Relaxed structures: Fm-3m Cu(111) on Pnnm In4Te3(010)

10 cells of Cu(111) on 1 of In4Te3(010), with [1-21] along [001]; the film is strained by +1.8% and +1.7% in the plane and −1.1% along its normal. The learned potential PET-MAD placed the film on the substrate, for up to three pairs of terminations. DFT then relaxed up to 6 Å on each side of the interface, with the rest of the substrate held and the rest of the film rigid, and the same atoms of each slab alone.

The interface (60 Cu, 24 In and 18 Te atoms), relaxed in r2SCAN+rVV10:
102
Lattice="4.45 0 0 0 12.8343 0 0 0 51.2" pbc="T T F"
Te 4.448 8.245 6.603
In 4.447 11.348 7.024
In 2.222 8.19 8.362
Te 2.225 10.954 9.383
In 2.232 6.761 10.755
Te 2.233 1.772 11.154
In 4.448 10.904 11.351
Te 0.005 8.155 12.121
In 2.22 4.37 12.276
In 0.011 0.576 12.621
Te 0 4.62 14.148
In 2.225 7.755 14.532
Te 2.225 10.923 14.46
In 0 1.874 15.084
In 0 10.96 16.248
In 2.225 5.079 16.801
Te 2.225 1.911 16.873
Te 0 8.214 17.185
In 0 12.512 18.565
In 2.225 8.41 19.055
Te 0 4.664 19.221
Te 2.225 11.081 20
In 0 1.993 20.167
In 2.225 6.095 20.656
Te 2.225 1.797 22.037
Te 0 8.328 22.349
In 0 11.496 22.421
In 2.225 4.543 22.973
In 2.225 8.291 24.137
In 0 1.338 24.69
Te 0 4.506 24.762
Te 2.225 11.037 25.074
In 2.229 6.996 26.626
In 0 10.771 26.917
Te 2.208 1.858 27.076
In 2.253 4.563 28.084
Te 0.006 8.233 28.099
In 4.435 0.374 28.337
Te 0.019 4.63 30.097
In 4.32 1.816 30.708
Te 2.086 1.115 32.387
In 2.41 5.483 32.365
Cu 1.281 2.571 34.5
Cu 1.261 7.666 34.513
Cu 3.479 8.94 34.533
Cu 1.259 10.194 34.55
Cu 3.534 1.26 34.59
Cu 3.485 3.86 34.553
Cu 1.218 5.114 34.605
Cu 3.502 6.423 34.56
Cu 3.493 11.477 34.566
Cu 1.257 12.722 34.558
Cu 0.537 1.248 36.55
Cu 0.531 3.786 36.55
Cu 2.753 2.538 36.572
Cu 2.744 5.106 36.588
Cu 0.518 6.392 36.577
Cu 2.725 7.664 36.556
Cu 0.499 8.942 36.555
Cu 2.73 10.229 36.556
Cu 0.522 11.519 36.557
Cu 2.757 12.798 36.578
Cu 1.999 1.25 38.584
Cu 4.224 2.528 38.587
Cu 1.998 3.814 38.591
Cu 4.232 5.091 38.577
Cu 1.998 6.386 38.594
Cu 4.214 7.669 38.583
Cu 1.991 8.95 38.574
Cu 4.221 10.238 38.574
Cu 1.999 11.515 38.584
Cu 4.23 12.799 38.592
Cu 3.483 1.248 40.606
Cu 1.258 2.532 40.606
Cu 3.483 3.815 40.606
Cu 1.258 5.098 40.606
Cu 3.483 6.382 40.606
Cu 1.258 7.665 40.606
Cu 3.483 8.949 40.606
Cu 1.258 10.232 40.606
Cu 3.483 11.516 40.606
Cu 1.258 12.799 40.606
Cu 0.512 1.242 42.616
Cu 2.737 2.525 42.616
Cu 0.512 3.809 42.616
Cu 2.737 5.092 42.616
Cu 0.512 6.375 42.616
Cu 2.737 7.659 42.616
Cu 0.512 8.942 42.616
Cu 2.737 10.226 42.616
Cu 0.512 11.509 42.616
Cu 2.737 12.793 42.616
Cu 1.995 1.243 44.617
Cu 4.22 2.526 44.617
Cu 1.995 3.809 44.617
Cu 4.22 5.093 44.617
Cu 1.995 6.376 44.617
Cu 4.22 7.66 44.617
Cu 1.995 8.943 44.617
Cu 4.22 10.227 44.617
Cu 1.995 11.51 44.617
Cu 4.22 12.793 44.617

The slab of Pnnm In4Te3(010) alone (24 In and 18 Te atoms), relaxed in r2SCAN+rVV10:
42
Lattice="4.45 0 0 0 12.8343 0 0 0 40.32" pbc="T T F"
Te 4.448 8.245 7.152
In 4.447 11.348 7.573
In 2.222 8.19 8.911
Te 2.225 10.954 9.932
In 2.232 6.761 11.305
Te 2.233 1.772 11.703
In 4.448 10.904 11.9
Te 0.005 8.155 12.67
In 2.22 4.37 12.825
In 0.011 0.576 13.17
Te 0 4.62 14.697
Te 2.225 10.923 15.009
In 2.225 7.755 15.081
In 0 1.874 15.633
In 0 10.96 16.797
Te 2.225 1.911 17.422
In 2.225 5.079 17.35
Te 0 8.214 17.734
In 0 12.512 19.114
In 2.225 8.41 19.604
Te 0 4.664 19.771
Te 2.225 11.081 20.549
In 0 1.993 20.716
In 2.225 6.095 21.205
Te 2.225 1.797 22.586
Te 0 8.328 22.898
In 0 11.496 22.97
In 2.225 4.543 23.522
In 2.225 8.291 24.686
In 0 1.338 25.239
Te 0 4.506 25.311
Te 2.225 11.037 25.623
In 2.224 7.017 27.169
In 4.45 10.801 27.484
Te 2.225 1.769 27.663
In 2.222 4.509 28.457
Te 4.449 8.232 28.632
In 0.001 0.35 29.013
Te 4.447 4.563 30.412
In 4.447 1.798 31.391
In 2.221 4.905 32.787
Te 2.222 1.836 33.147

The strained slab of Fm-3m Cu(111) alone (60 Cu atoms), relaxed in r2SCAN+rVV10:
60
Lattice="4.45 0 0 0 12.8343 0 0 0 23.04" pbc="T T F"
Cu 3.461 1.256 6.471
Cu 1.236 2.539 6.471
Cu 3.461 3.823 6.471
Cu 1.236 5.107 6.471
Cu 3.461 6.39 6.471
Cu 1.236 7.673 6.471
Cu 3.46 8.957 6.471
Cu 1.236 10.24 6.471
Cu 3.461 11.523 6.471
Cu 1.236 12.806 6.471
Cu 0.5 1.255 8.477
Cu 2.724 2.539 8.477
Cu 0.499 3.822 8.477
Cu 2.724 5.106 8.477
Cu 0.499 6.389 8.477
Cu 2.723 7.673 8.477
Cu 0.498 8.956 8.477
Cu 2.724 10.24 8.477
Cu 0.499 11.523 8.477
Cu 2.724 12.807 8.477
Cu 1.994 1.255 10.499
Cu 4.219 2.538 10.498
Cu 1.995 3.822 10.498
Cu 4.22 5.105 10.498
Cu 1.995 6.389 10.499
Cu 4.22 7.672 10.498
Cu 1.994 8.956 10.498
Cu 4.22 10.239 10.498
Cu 1.995 11.523 10.499
Cu 4.219 12.806 10.498
Cu 3.48 1.255 12.525
Cu 1.255 2.539 12.525
Cu 3.48 3.822 12.525
Cu 1.255 5.105 12.525
Cu 3.48 6.389 12.525
Cu 1.255 7.672 12.525
Cu 3.48 8.956 12.525
Cu 1.255 10.239 12.525
Cu 3.48 11.523 12.525
Cu 1.255 12.806 12.525
Cu 0.509 1.249 14.536
Cu 2.734 2.532 14.536
Cu 0.509 3.816 14.536
Cu 2.734 5.099 14.536
Cu 0.509 6.382 14.536
Cu 2.734 7.666 14.536
Cu 0.509 8.949 14.536
Cu 2.734 10.233 14.536
Cu 0.509 11.516 14.536
Cu 2.734 12.8 14.536
Cu 1.993 1.25 16.537
Cu 4.218 2.533 16.537
Cu 1.993 3.817 16.537
Cu 4.218 5.1 16.537
Cu 1.993 6.383 16.537
Cu 4.218 7.667 16.537
Cu 1.993 8.95 16.537
Cu 4.218 10.234 16.537
Cu 1.993 11.517 16.537
Cu 4.218 12.8 16.537
